Relaxed crystal structures

Sc4Se2S (Cmmm), relaxed in r2SCAN:
{"group": "Cmmm", "cell": {"a": 7.479, "b": 10.537, "c": 3.76}, "sites": [["Sc", "4g", 0.2598, 0, 0], ["Sc", "4j", 0, 0.2568, 0.5], ["Se", "4e", 0.25, 0.25, 0], ["S", "2c", 0.5, 0, 0.5]]}

Zr4SeS (P4mm), relaxed in r2SCAN:
{"group": "P4mm", "cell": {"a": 3.681, "c": 9.214}, "sites": [["S", "1a", 0, 0, 0.1], ["Zr", "1b", 0.5, 0.5, 0.1732], ["Zr", "1a", 0, 0, 0.3899], ["Zr", "1b", 0.5, 0.5, 0.5454], ["Zr", "1a", 0, 0, 0.7598], ["Se", "1b", 0.5, 0.5, 0.8527]]}

Hf4SeS (P4mm), relaxed in r2SCAN:
{"group": "P4mm", "cell": {"a": 3.65, "c": 9.005}, "sites": [["S", "1a", 0, 0, 0.1], ["Hf", "1b", 0.5, 0.5, 0.1827], ["Hf", "1a", 0, 0, 0.3925], ["Hf", "1b", 0.5, 0.5, 0.5418], ["Hf", "1a", 0, 0, 0.7486], ["Se", "1b", 0.5, 0.5, 0.8536]]}

Ta17Se4S3 (P4mm), relaxed in r2SCAN:
{"group": "P4mm", "cell": {"a": 6.688, "c": 9.757}, "sites": [["Ta", "1a", 0, 0, 0.0244], ["S", "1b", 0.5, 0.5, 0.0801], ["S", "2c", 0.5, 0, 0.0865], ["Ta", "4d", 0.2462, 0.2462, 0.1808], ["Ta", "1a", 0, 0, 0.3548], ["Ta", "1b", 0.5, 0.5, 0.3519], ["Ta", "2c", 0.5, 0, 0.3567], ["Ta", "4d", 0.2509, 0.2509, 0.5141], ["Ta", "1a", 0, 0, 0.6871], ["Ta", "1b", 0.5, 0.5, 0.6758], ["Ta", "2c", 0.5, 0, 0.6828], ["Se", "4d", 0.2473, 0.2473, 0.8118]]}

Ta17Se4S3 (Pm), relaxed in r2SCAN:
{"group": "Pm", "cell": {"a": 6.658, "b": 6.705, "c": 9.779, "beta": 92.3}, "sites": [["Ta", "1a", 0.0022, 0, 0.0244], ["S", "1b", 0.5426, 0.5, 0.0856], ["S", "1a", 0.5635, 0, 0.0886], ["S", "1b", 0.0449, 0.5, 0.0906], ["Ta", "2c", 0.2925, 0.24, 0.1784], ["Ta", "2c", 0.8004, 0.2538, 0.1908], ["Ta", "1a", 0.0593, 0, 0.3575], ["Ta", "1b", 0.5546, 0.5, 0.3563], ["Ta", "1a", 0.5565, 0, 0.3603], ["Ta", "1b", 0.0617, 0.5, 0.3605], ["Ta", "2c", 0.3185, 0.2507, 0.5174], ["Ta", "2c", 0.8167, 0.2506, 0.5186], ["Ta", "1a", 0.078, 0, 0.6883], ["Ta", "1b", 0.5743, 0.5, 0.6822], ["Ta", "1a", 0.575, 0, 0.6871], ["Ta", "1b", 0.0795, 0.5, 0.6858], ["Se", "2c", 0.3287, 0.2471, 0.8154], ["Se", "2c", 0.8356, 0.2497, 0.8146]]}

Ta21Se4S3 (Cm), relaxed in r2SCAN:
{"group": "Cm", "cell": {"a": 9.439, "b": 9.434, "c": 11.611, "beta": 100.59}, "sites": [["Ta", "2a", 0.0053, 0, 0.021], ["S", "2a", 0.4955, 0, 0.0702], ["S", "4b", 0.2407, 0.2448, 0.0746], ["Ta", "2a", 0.2684, 0, 0.1625], ["Ta", "2a", 0.7718, 0, 0.149], ["Ta", "4b", 0.012, 0.246, 0.1556], ["Ta", "2a", 0.0469, 0, 0.3035], ["Ta", "2a", 0.5518, 0, 0.3032], ["Ta", "4b", 0.2988, 0.2526, 0.307], ["Ta", "2a", 0.3314, 0, 0.4454], ["Ta", "2a", 0.8308, 0, 0.4477], ["Ta", "4b", 0.0809, 0.2501, 0.4467], ["Ta", "2a", 0.1134, 0, 0.586], ["Ta", "2a", 0.6122, 0, 0.5869], ["Ta", "4b", 0.3631, 0.2489, 0.5869], ["Ta", "2a", 0.3978, 0, 0.727], ["Ta", "2a", 0.8959, 0, 0.7341], ["Ta", "4b", 0.1467, 0.2516, 0.7314], ["Se", "2a", 0.171, 0, 0.8388], ["Se", "2a", 0.6751, 0, 0.8431], ["Se", "4b", 0.4225, 0.2537, 0.8428]]}

Ta8SeS (C2/m), relaxed in r2SCAN:
{"group": "C2/m", "cell": {"a": 17.042, "b": 3.327, "c": 13.051, "beta": 101.3}, "sites": [["Se", "4i", 0.5979, 0, 0.0492], ["S", "4i", 0.8003, 0, 0.1233], ["Ta", "4i", 0.0087, 0, 0.135], ["Ta", "4i", 0.2021, 0, 0.1734], ["Ta", "4i", 0.3999, 0, 0.2224], ["Ta", "4i", 0.6016, 0, 0.2769], ["Ta", "4i", 0.8018, 0, 0.3269], ["Ta", "4i", 0.0018, 0, 0.3739], ["Ta", "4i", 0.2011, 0, 0.4235], ["Ta", "4i", 0.3996, 0, 0.4736]]}

Ta8SeS (P21/m), relaxed in r2SCAN:
{"group": "P2_1/m", "cell": {"a": 7.341, "b": 3.353, "c": 14.795, "beta": 94.81}, "sites": [["Ta", "2e", 0.3533, 0.75, 0.0271], ["Ta", "2e", 0.059, 0.25, 0.0728], ["Ta", "2e", 0.7647, 0.75, 0.1244], ["Ta", "2e", 0.4753, 0.25, 0.1764], ["Ta", "2e", 0.1823, 0.75, 0.2194], ["Ta", "2e", 0.8949, 0.25, 0.2713], ["Ta", "2e", 0.614, 0.75, 0.3231], ["Se", "2e", 0.2898, 0.25, 0.3528], ["Ta", "2e", 0.0208, 0.75, 0.4203], ["S", "2e", 0.7647, 0.25, 0.4368]]}

Ta8SeS (C2/m), relaxed in r2SCAN:
{"group": "C2/m", "cell": {"a": 17.109, "b": 3.307, "c": 14.192, "beta": 114.41}, "sites": [["Se", "4i", 0.1775, 0, 0.0573], ["S", "4i", 0.0158, 0, 0.131], ["Ta", "4i", 0.8106, 0, 0.1264], ["Ta", "4i", 0.6387, 0, 0.1798], ["Ta", "4i", 0.4618, 0, 0.2243], ["Ta", "4i", 0.2892, 0, 0.2765], ["Ta", "4i", 0.1142, 0, 0.3309], ["Ta", "4i", 0.9353, 0, 0.3733], ["Ta", "4i", 0.7626, 0, 0.4246], ["Ta", "4i", 0.5872, 0, 0.4751]]}

Ta8SeS (Cm), relaxed in r2SCAN:
{"group": "Cm", "cell": {"a": 17.04, "b": 3.311, "c": 14.128, "beta": 114.2}, "sites": [["Se", "2a", 0.1775, 0, 0.0573], ["Se", "2a", 0.0029, 0, 0.1157], ["Ta", "2a", 0.8118, 0, 0.1172], ["Ta", "2a", 0.6396, 0, 0.1797], ["Ta", "2a", 0.4593, 0, 0.2288], ["Ta", "2a", 0.2873, 0, 0.2745], ["Ta", "2a", 0.1112, 0, 0.3289], ["Ta", "2a", 0.9324, 0, 0.3748], ["Ta", "2a", 0.7599, 0, 0.4243], ["Ta", "2a", 0.5849, 0, 0.4752], ["Ta", "2a", 0.41, 0, 0.5258], ["Ta", "2a", 0.2352, 0, 0.5757], ["Ta", "2a", 0.0618, 0, 0.628], ["Ta", "2a", 0.8831, 0, 0.6708], ["Ta", "2a", 0.7076, 0, 0.7231], ["Ta", "2a", 0.5356, 0, 0.7788], ["Ta", "2a", 0.3573, 0, 0.8248], ["Ta", "2a", 0.1893, 0, 0.8751], ["S", "2a", 0.9797, 0, 0.8706], ["S", "2a", 0.8102, 0, 0.9315]]}

Ta21Se4S3 (Pmm2), relaxed in r2SCAN:
{"group": "Pmm2", "cell": {"a": 3.332, "b": 23.358, "c": 13.382}, "sites": [["Se", "1a", 0, 0, 0.0266], ["S", "2g", 0, 0.1447, 0.0396], ["S", "2g", 0, 0.2866, 0.0392], ["S", "2g", 0, 0.4289, 0.0394], ["Ta", "1d", 0.5, 0.5, 0.1153], ["Ta", "2h", 0.5, 0.0738, 0.1164], ["Ta", "2h", 0.5, 0.2156, 0.115], ["Ta", "2h", 0.5, 0.3578, 0.1153], ["Ta", "1a", 0, 0, 0.239], ["Ta", "2g", 0, 0.1436, 0.2409], ["Ta", "2g", 0, 0.2863, 0.2408], ["Ta", "2g", 0, 0.4288, 0.2409], ["Ta", "1d", 0.5, 0.5, 0.3603], ["Ta", "2h", 0.5, 0.0714, 0.3588], ["Ta", "2h", 0.5, 0.2148, 0.3598], ["Ta", "2h", 0.5, 0.3575, 0.3602], ["Ta", "1a", 0, 0, 0.4833], ["Ta", "2g", 0, 0.1431, 0.4842], ["Ta", "2g", 0, 0.286, 0.4851], ["Ta", "2g", 0, 0.4287, 0.4854], ["Ta", "1d", 0.5, 0.5, 0.6047], ["Ta", "2h", 0.5, 0.0715, 0.6025], ["Ta", "2h", 0.5, 0.2145, 0.6037], ["Ta", "2h", 0.5, 0.3573, 0.6045], ["Ta", "1a", 0, 0, 0.7249], ["Ta", "2g", 0, 0.1431, 0.7255], ["Ta", "2g", 0, 0.2858, 0.7269], ["Ta", "2g", 0, 0.4286, 0.7273], ["Se", "1d", 0.5, 0.5, 0.8204], ["Se", "2h", 0.5, 0.0717, 0.8174], ["Se", "2h", 0.5, 0.2143, 0.8194], ["Se", "2h", 0.5, 0.3571, 0.8202]]}

Ta21Se4S3 (C2/m), relaxed in r2SCAN:
{"group": "C2/m", "cell": {"a": 23.835, "b": 3.323, "c": 12.975, "beta": 100.1}, "sites": [["S", "2a", 0, 0, 0], ["Se", "4i", 0.1398, 0, 0.0623], ["Se", "4i", 0.2815, 0, 0.1076], ["S", "4i", 0.4211, 0, 0.1581], ["Ta", "4i", 0.5655, 0, 0.1247], ["Ta", "4i", 0.7102, 0, 0.1778], ["Ta", "4i", 0.8539, 0, 0.2181], ["Ta", "4i", -0.0045, 0, 0.2365], ["Ta", "4i", 0.1378, 0, 0.2801], ["Ta", "4i", 0.284, 0, 0.326], ["Ta", "4i", 0.4285, 0, 0.3621], ["Ta", "4i", 0.5693, 0, 0.3843], ["Ta", "4i", 0.7125, 0, 0.4252], ["Ta", "4i", 0.8577, 0, 0.4688], ["Ta", "2c", 0, 0, 0.5]]}

Ta21Se4S3 (Cm), relaxed in r2SCAN:
{"group": "Cm", "cell": {"a": 23.79, "b": 3.338, "c": 13.428, "beta": 98.84}, "sites": [["S", "2a", 0.998, 0, 0.035], ["Se", "2a", 0.1359, 0, 0.0495], ["Se", "2a", 0.8527, 0, 0.8926], ["Se", "2a", 0.2756, 0, 0.0879], ["Se", "2a", 0.7052, 0, 0.8573], ["S", "2a", 0.4124, 0, 0.144], ["S", "2a", 0.5606, 0, 0.8054], ["Ta", "2a", 0.5644, 0, 0.1175], ["Ta", "2a", 0.4198, 0, 0.809], ["Ta", "2a", 0.705, 0, 0.1617], ["Ta", "2a", 0.2769, 0, 0.7864], ["Ta", "2a", 0.8454, 0, 0.1991], ["Ta", "2a", 0.1323, 0, 0.7483], ["Ta", "2a", 0.9868, 0, 0.2204], ["Ta", "2a", -0.0083, 0, 0.7131], ["Ta", "2a", 0.1321, 0, 0.2633], ["Ta", "2a", 0.8496, 0, 0.6808], ["Ta", "2a", 0.2753, 0, 0.3024], ["Ta", "2a", 0.7048, 0, 0.645], ["Ta", "2a", 0.4194, 0, 0.3408], ["Ta", "2a", 0.5616, 0, 0.6055], ["Ta", "2a", 0.5616, 0, 0.3621], ["Ta", "2a", 0.4187, 0, 0.576], ["Ta", "2a", 0.704, 0, 0.4021], ["Ta", "2a", 0.2759, 0, 0.5452], ["Ta", "2a", 0.8465, 0, 0.438], ["Ta", "2a", 0.1334, 0, 0.5059], ["Ta", "2a", -0.0089, 0, 0.4702]]}
